Relaxed structures from a DFT study of one Cd atom on free-standing monolayer h-BN with a six-atom hole (one ring)

They can include metastable forms and reference structures, such as a clean host or a free molecule. Learned potentials proposed many of the starting structures, and made any amorphous part.

A slab (B33CdN33), relaxed in r2SCAN+rVV10:
67
Lattice="14.9964 0 0 -7.4982 12.9873 0 0 0 14" pbc="T T F"
N 3.74 0.718 0.02
N 6.237 0.724 0.019
N 8.726 0.723 0.019
N 11.213 0.705 0.02
B 4.994 1.448 0.019
B 7.476 1.447 0.019
B 2.559 1.481 0.021
B 9.94 1.454 0.021
B 12.177 1.627 0.024
N -0.016 2.83 0.024
N 2.482 2.876 0.021
N 4.985 2.889 0.019
N 7.482 2.892 0.02
N 9.977 2.897 0.024
N 12.493 2.922 0.028
B -1.174 3.591 0.026
B 1.181 3.564 0.022
B 3.735 3.613 0.019
B 6.231 3.616 0.019
B 8.721 3.622 0.023
B 11.208 3.651 0.027
N -1.252 5.049 0.025
N 1.237 5.037 0.02
N 3.738 5.051 0.019
N 6.235 5.057 0.019
N 8.734 5.06 0.024
N 11.235 5.068 0.028
B -2.49 5.776 0.026
B -0.001 5.77 0.022
B 2.479 5.768 0.019
B 4.983 5.78 0.018
B 7.481 5.781 0.021
B 9.982 5.788 0.026
N -2.503 7.217 0.024
N -0.004 7.216 0.02
N 2.494 7.217 0.017
N 4.992 7.223 0.017
N 7.488 7.224 0.021
N 9.989 7.223 0.025
B -3.75 7.944 0.024
B -1.249 7.938 0.021
B 1.245 7.938 0.018
B 6.236 7.945 0.019
B 8.74 7.937 0.022
B 3.742 7.955 0.017
N -3.752 9.382 0.022
N -1.252 9.38 0.02
N 1.246 9.381 0.018
N 3.754 9.396 0.017
N 6.248 9.398 0.019
N 8.746 9.388 0.021
B 7.495 10.029 0.02
B -4.996 10.136 0.023
B -2.502 10.102 0.021
B -0.002 10.098 0.019
B 2.5 10.101 0.017
B 5.001 10.181 0.018
N -4.999 11.543 0.024
N -2.504 11.544 0.02
N -0.004 11.545 0.018
N 2.499 11.545 0.017
N 5.038 11.584 0.018
B -3.779 12.244 0.022
B 3.8 12.206 0.018
B -1.258 12.261 0.019
B 1.25 12.254 0.018
Cd -6.918 12.651 0.02

A slab (B33CdN33), relaxed in r2SCAN+rVV10:
67
Lattice="14.9964 0 0 -7.4982 12.9873 0 0 0 14" pbc="T T F"
Cd 0.613 0.362 7.009
N 3.752 0.723 7.014
N 6.25 0.721 7.009
N 8.741 0.72 6.998
N 11.232 0.705 6.99
B 4.997 1.438 7.012
B 7.485 1.44 7.004
B 2.557 1.477 7.016
B 9.953 1.45 6.995
B 12.186 1.638 6.994
N -0.019 2.868 7.007
N 2.501 2.89 7.014
N 4.996 2.886 7.011
N 7.494 2.886 7.003
N 9.99 2.893 6.998
N 12.504 2.931 7.001
B -1.166 3.621 7.004
B 1.194 3.577 7.009
B 3.743 3.61 7.01
B 6.238 3.603 7.005
B 8.731 3.611 7
B 11.219 3.649 7
N 6.245 5.048 7
N -1.245 5.071 7.006
N 1.25 5.051 7.007
N 3.749 5.054 7.005
N 8.746 5.051 6.998
N 11.247 5.066 7.002
B -2.48 5.786 7.004
B 0.012 5.782 7.006
B 2.491 5.771 7.004
B 4.989 5.764 6.999
B 7.491 5.758 6.996
B 9.997 5.773 6.999
N -2.489 7.222 7.005
N 0.01 7.226 7.004
N 2.505 7.223 6.998
N 4.994 7.212 6.992
N 7.499 7.207 6.991
N 10.01 7.209 6.999
B -3.728 7.948 7.002
B -1.235 7.946 7.005
B 1.256 7.945 7
B 6.232 7.897 6.989
B 8.769 7.893 6.994
B 3.745 7.954 6.993
N -3.73 9.375 7.004
N -1.236 9.384 7.005
N 1.259 9.386 6.997
N 3.76 9.395 6.989
N 6.226 9.377 6.984
N 8.79 9.365 6.993
B 7.511 9.738 6.988
B -2.486 10.109 7.006
B 0.01 10.104 7.002
B 2.507 10.106 6.992
B -4.946 10.169 7
B 4.983 10.194 6.987
N -5.025 11.538 7.003
N -2.5 11.545 7.009
N 0.008 11.547 7.002
N 2.517 11.548 6.992
N 5.069 11.586 6.988
B -3.805 12.234 7.009
B 3.821 12.207 6.989
B -1.256 12.26 7.007
B 1.261 12.255 6.997

A slab (B33CdN33), relaxed in r2SCAN+rVV10:
67
Lattice="14.9964 0 0 -7.4982 12.9873 0 0 0 14" pbc="T T F"
B 9.953 1.45 6.948
B 12.187 1.637 6.904
N -0.016 2.865 6.914
N 9.99 2.893 6.908
N 12.505 2.929 6.854
B -1.163 3.619 6.883
B 8.731 3.611 6.929
B 11.219 3.648 6.871
N -1.244 5.069 6.892
N 8.746 5.051 6.905
N 11.248 5.066 6.861
B -2.479 5.785 6.874
B 0.013 5.78 6.939
B 7.492 5.758 6.935
B 9.997 5.773 6.874
N -2.489 7.222 6.884
N 0.01 7.226 6.945
N 7.499 7.207 6.919
N 10.01 7.21 6.863
B -3.729 7.95 6.874
B -1.235 7.946 6.921
B 8.768 7.894 6.876
N -3.731 9.377 6.889
N -1.237 9.385 6.941
N 8.788 9.367 6.859
B 7.51 9.738 6.913
B -2.487 10.11 6.934
B -4.947 10.173 6.882
N -5.027 11.543 6.91
N 6.25 0.722 7.014
N 8.741 0.721 6.98
N 11.232 0.705 6.954
B 4.997 1.438 7.046
B 7.485 1.44 6.991
N 4.997 2.886 7.048
N 7.494 2.887 6.977
B 1.195 3.575 6.993
B 6.238 3.603 7.004
N 6.246 5.049 6.983
N 1.25 5.05 6.986
N 3.749 5.054 7.024
B 2.49 5.771 7.008
B 4.989 5.764 7.002
N 2.505 7.222 7.002
N 4.994 7.212 6.994
B 1.256 7.945 6.98
B 6.232 7.897 6.961
B 3.744 7.954 7.003
N 1.258 9.386 6.989
N 3.76 9.395 7.004
N 6.226 9.377 6.968
B 0.009 10.104 6.975
B 2.506 10.106 7
B 4.983 10.194 6.995
N -2.501 11.546 6.978
N 0.008 11.547 6.992
N 2.517 11.548 6.996
N 5.068 11.586 6.998
B -3.806 12.236 6.988
B 3.82 12.207 6.988
B -1.257 12.26 6.998
B 1.261 12.255 6.991
Cd 0.618 0.359 7.146
N 3.752 0.722 7.075
B 2.558 1.478 7.142
N 2.501 2.89 7.079
B 3.743 3.61 7.051
